Relaxed point defects in PtO (P42/mmc)

Each is one defect in a periodic cell, named by the atoms that it adds and removes. Nearby atoms may have rearranged, and its site needn't be the most stable one. Unless it was free, the lattice is the bulk crystal's, which may come from another functional.

One interstitial O atom (O33Pt32), relaxed in r2SCAN with the lattice free:
65
Lattice="-6.3562 -6.2298 -5.326 -6.3562 -6.1927 5.2821 -6.3562 6.1927 -5.2821" pbc="T T T"
O -11.121 1.291 -8.251
Pt -11.121 -3.117 -7.972
Pt -11.121 -0.075 -6.897
O -15.899 -3.145 -6.652
O -12.738 -3.131 -6.672
O -9.503 -3.131 -6.672
O -9.168 -0.039 -6.581
O -9.423 3.078 -6.622
Pt -12.671 -4.698 -5.368
Pt -9.571 -4.698 -5.368
Pt -15.799 -4.724 -5.316
Pt -6.442 -4.724 -5.316
Pt -12.838 -1.598 -5.301
Pt -9.404 -1.598 -5.301
Pt -9.359 1.537 -5.266
Pt -6.42 4.621 -5.301
O -15.666 -6.287 -4.074
O -6.576 -6.287 -4.074
O -12.633 -6.247 -4.059
O -9.608 -6.247 -4.059
O -12.667 -3.163 -4.015
O -9.574 -3.163 -4.015
O -15.808 -3.13 -3.991
O -6.434 -3.13 -3.991
O -6.34 -0.069 -3.97
O -9.478 -0.042 -3.951
O -9.538 3.08 -3.953
O -6.361 3.08 -3.952
Pt -14.178 -6.243 -2.749
Pt -11.121 -6.237 -2.695
Pt -8.064 -6.243 -2.749
Pt -11.121 -3.157 -2.678
Pt -14.239 -3.137 -2.677
Pt -8.002 -3.137 -2.677
Pt -4.765 -0.11 -2.665
Pt -11.121 -0.034 -2.657
Pt -7.925 -0.043 -2.653
Pt -4.765 -2.991 -2.637
Pt -7.96 3.081 -2.645
O -12.699 -9.338 -1.37
O -12.646 -6.225 -1.351
O -9.595 -6.225 -1.351
O -9.504 -0.025 -1.356
O -6.338 -0.042 -1.361
O -3.191 -0.042 -1.361
O -6.718 -6.231 -1.299
O -12.664 -3.151 -1.348
O -9.578 -3.151 -1.348
O -6.463 -3.115 -1.34
Pt -12.711 -7.797 -0.038
Pt -9.531 -7.797 -0.038
Pt -12.661 -4.681 -0.006
Pt -9.581 -4.681 -0.006
Pt -6.527 -4.655 0.016
Pt -9.465 -1.572 -0.019
Pt -6.36 -1.578 -0.023
Pt -3.17 -1.578 -0.023
O -9.546 -6.262 1.312
O -6.407 -6.234 1.332
O -9.525 -3.112 1.33
O -6.348 -3.113 1.329
Pt -7.96 -6.235 2.629
Pt -7.926 -3.111 2.637
Pt -4.765 -3.114 2.643
O -6.382 -6.218 3.927
